Relaxed structures: I41/amd YVO4(110) on Pmn21 Cu2CdSiS4(110)

2 cells of YVO4(110) on 1 of Cu2CdSiS4(110), with [001] along [001]; the film is strained by −1.0% and −1.2% in the plane and +1.3% along its normal. The learned potential PET-MAD placed the film on the substrate, for up to three pairs of terminations. DFT then relaxed up to 6 Å on each side of the interface, with the rest of the substrate held and the rest of the film rigid, and the same atoms of each slab alone.

The interface (10 Cd, 20 Cu, 64 O, 40 S, 10 Si, 16 V and 16 Y atoms), relaxed in r2SCAN+rVV10:
176
Lattice="6.2235 0 0 0 9.9296 0 0 0 60.48" pbc="T T F"
S 3.618 6.314 7.865
S 0.896 8.89 8.359
Cd 5.972 6.706 8.498
Cu 3 8.234 8.825
S 3.854 3.045 8.976
Si 3.15 4.959 9.458
S 0.994 4.838 9.576
Cu 5.929 3.002 9.665
S 4.173 9.624 10.091
Si 0.084 9.465 10.238
S 0.939 1.444 10.629
Cu 3.241 1.719 10.699
S 3.93 5.658 11.363
Cu 6.219 5.879 11.373
Cd 3.143 8.039 11.837
S 0.591 8.066 11.802
Cd 0.011 2.332 12.828
S 3.712 2.282 12.854
Cu 3.109 4.461 13.155
S 0.84 4.693 13.209
Cu 6.221 8.81 13.882
S 3.952 8.902 14.103
Si 3.154 0.931 14.418
S 1.022 0.811 14.559
S 4.133 5.447 14.948
Si 0.042 5.327 15.089
S 0.84 7.286 15.404
Cu 3.109 7.378 15.624
S 3.952 1.565 16.297
Cu 6.221 1.798 16.351
Cd 3.13 3.945 16.722
S 0.595 3.991 16.668
Cd 0.018 8.098 17.681
S 3.707 8.053 17.735
Cu 3.109 0.317 18.052
S 0.84 0.549 18.106
Cu 6.221 4.666 18.779
S 3.952 4.758 19
Si 3.154 6.716 19.314
S 1.022 6.597 19.456
S 4.133 1.303 19.844
Si 0.042 1.183 19.986
S 0.84 3.142 20.3
Cu 3.109 3.233 20.521
S 3.952 7.35 21.194
Cu 6.221 7.583 21.248
Cd 3.13 9.73 21.619
S 0.595 9.776 21.565
S 3.707 3.908 22.632
Cd 0.018 3.954 22.578
Cu 3.109 6.102 22.949
S 0.84 6.334 23.002
Cu 6.221 0.522 23.676
S 3.952 0.613 23.896
Si 3.154 2.572 24.211
S 1.022 2.452 24.352
S 4.133 7.088 24.741
Si 0.042 6.968 24.882
S 0.84 8.927 25.197
Cu 3.109 9.019 25.417
S 3.952 3.206 26.091
Cu 6.221 3.439 26.144
S 0.597 5.637 26.474
Cd 3.121 5.572 26.482
S 3.717 9.741 27.493
Cd 0.031 9.769 27.473
Cu 3.079 1.988 27.855
S 0.821 2.217 27.942
Cu 0.102 6.294 28.632
S 4.036 6.449 28.705
Si 3.184 8.372 29.046
S 1.06 8.276 29.261
S 4.104 2.963 29.634
Cu 2.897 4.814 29.648
Si 0.021 2.95 29.806
S 0.802 4.854 30.274
S 4.031 9.014 30.888
Cu 0.032 9.421 30.895
Cd 2.949 1.352 31.227
S 0.439 1.67 31.482
O 0.173 8.271 32.691
O 3.124 2.982 32.801
O 5.438 4.69 32.939
O 2.467 0.012 33.204
Y 1.159 3.741 33.781
V 4.302 3.793 33.758
V 1.292 8.886 33.81
Y 4.394 8.794 33.879
O 2.361 7.726 34.535
O 5.394 2.774 34.648
O 3.198 4.731 34.692
O 0.146 9.636 34.865
O 4.822 7.172 35.329
O 1.693 2.231 35.371
O 0.747 5.301 35.405
O 3.897 0.343 35.503
V 2.788 1.338 36.336
Y 5.896 1.345 36.349
Y 2.785 6.286 36.281
V 5.906 6.274 36.302
O 3.857 2.302 37.237
O 0.766 7.238 37.196
O 1.717 0.454 37.308
O 4.815 5.385 37.254
O 0.146 2.901 37.944
O 2.305 4.756 37.946
O 3.275 7.866 37.917
O 5.435 9.724 37.973
V 1.234 3.818 38.877
Y 4.346 3.819 38.869
Y 1.234 8.784 38.869
V 4.346 8.783 38.877
O 2.329 2.904 39.817
O 0.141 4.731 39.818
O 5.441 7.869 39.817
O 3.252 9.696 39.818
O 0.774 0.422 40.472
O 4.808 2.247 40.468
O 3.886 5.386 40.472
O 1.696 7.212 40.468
Y 2.792 1.336 41.419
V 5.902 1.336 41.41
V 2.79 6.301 41.41
Y 5.903 6.301 41.419
O 4.818 0.45 42.374
O 0.761 2.226 42.372
O 1.706 5.414 42.374
O 3.873 7.19 42.372
O 3.26 2.932 43.004
O 5.429 4.706 43.005
O 0.148 7.897 43.004
O 2.317 9.671 43.005
Y 1.234 3.819 43.959
V 4.346 3.818 43.967
V 1.234 8.783 43.967
Y 4.346 8.784 43.959
O 5.441 2.904 44.907
O 3.252 4.731 44.908
O 2.329 7.869 44.907
O 0.141 9.696 44.908
O 3.886 0.422 45.562
O 1.696 2.247 45.558
O 0.774 5.386 45.562
O 4.808 7.212 45.558
V 2.79 1.336 46.5
Y 5.903 1.336 46.509
Y 2.792 6.301 46.509
V 5.902 6.301 46.5
O 1.708 0.416 47.44
O 3.87 2.262 47.434
O 4.82 5.381 47.44
O 0.759 7.227 47.434
O 0.145 2.905 48.118
O 2.321 4.742 48.126
O 3.257 7.87 48.118
O 5.433 9.707 48.126
V 1.235 3.817 49.039
V 4.346 8.782 49.039
Y 4.347 3.817 49.093
Y 1.235 8.782 49.093
O 2.316 2.86 49.948
O 5.428 7.825 49.948
O 0.155 4.764 49.959
O 3.267 9.729 49.959
O 0.74 0.312 50.768
O 4.845 2.342 50.753
O 3.852 5.277 50.768
O 1.734 7.307 50.753
Y 2.791 1.337 51.487
Y 5.903 6.301 51.487
V 5.902 1.334 51.719
V 2.791 6.299 51.719
O 4.664 0.581 52.591
O 0.915 2.101 52.581
O 1.552 5.546 52.591
O 4.027 7.066 52.581

The strained slab of I41/amd YVO4(110) alone (64 O, 16 V and 16 Y atoms), relaxed in r2SCAN+rVV10:
96
Lattice="6.2235 0 0 0 9.9296 0 0 0 33.6" pbc="T T F"
O 3.11 3.07 6.908
O 5.584 4.58 6.917
O 6.222 8.034 6.908
O 2.474 9.543 6.916
V 4.348 3.819 7.785
V 1.237 8.783 7.785
Y 1.236 3.818 7.995
Y 4.349 8.783 7.994
O 5.4 2.799 8.739
O 2.288 7.764 8.74
O 3.296 4.827 8.752
O 0.185 9.792 8.75
O 3.877 0.382 9.536
O 1.708 2.284 9.53
O 0.765 5.346 9.536
O 4.819 7.249 9.53
V 2.792 1.336 10.448
Y 5.904 1.336 10.406
Y 2.792 6.301 10.407
V 5.904 6.301 10.448
O 1.712 0.419 11.377
O 3.874 2.259 11.371
O 4.824 5.384 11.378
O 0.762 7.224 11.372
O 0.159 2.893 12.05
O 2.315 4.746 12.053
O 3.27 7.858 12.05
O 5.427 9.711 12.053
V 1.237 3.818 12.99
Y 4.349 3.819 12.981
Y 1.237 8.784 12.981
V 4.349 8.783 12.99
O 2.332 2.905 13.93
O 0.144 4.731 13.93
O 5.444 7.87 13.93
O 3.256 9.696 13.93
O 0.777 0.422 14.584
O 4.811 2.247 14.58
O 3.889 5.387 14.584
O 1.7 7.212 14.58
Y 2.795 1.336 15.531
V 5.905 1.336 15.522
V 2.793 6.301 15.522
Y 5.906 6.301 15.531
O 4.821 0.45 16.487
O 0.764 2.226 16.484
O 1.709 5.415 16.487
O 3.876 7.191 16.484
O 3.263 2.933 17.116
O 5.432 4.707 17.117
O 0.151 7.897 17.116
O 2.32 9.671 17.117
Y 1.237 3.819 18.071
V 4.349 3.818 18.08
V 1.237 8.783 18.08
Y 4.349 8.784 18.071
O 5.444 2.905 19.02
O 3.256 4.731 19.02
O 2.332 7.87 19.02
O 0.144 9.696 19.02
O 3.889 0.422 19.674
O 1.7 2.247 19.67
O 0.777 5.387 19.674
O 4.811 7.212 19.67
V 2.793 1.336 20.612
Y 5.906 1.336 20.621
Y 2.795 6.301 20.621
V 5.905 6.301 20.612
O 3.874 2.263 21.547
O 0.762 7.227 21.547
O 1.711 0.416 21.552
O 4.823 5.381 21.552
O 0.148 2.905 22.23
O 2.324 4.742 22.238
O 3.26 7.87 22.23
O 5.436 9.707 22.238
V 1.238 3.818 23.152
Y 4.35 3.818 23.205
Y 1.238 8.782 23.205
V 4.35 8.782 23.152
O 2.32 2.86 24.06
O 0.159 4.764 24.071
O 5.431 7.825 24.06
O 3.27 9.729 24.071
O 0.743 0.313 24.88
O 4.849 2.343 24.866
O 3.855 5.277 24.88
O 1.737 7.307 24.866
Y 2.795 1.337 25.599
Y 5.906 6.302 25.599
V 5.906 1.334 25.832
V 2.794 6.299 25.832
O 4.667 0.581 26.704
O 0.918 2.102 26.694
O 1.556 5.546 26.704
O 4.03 7.066 26.694
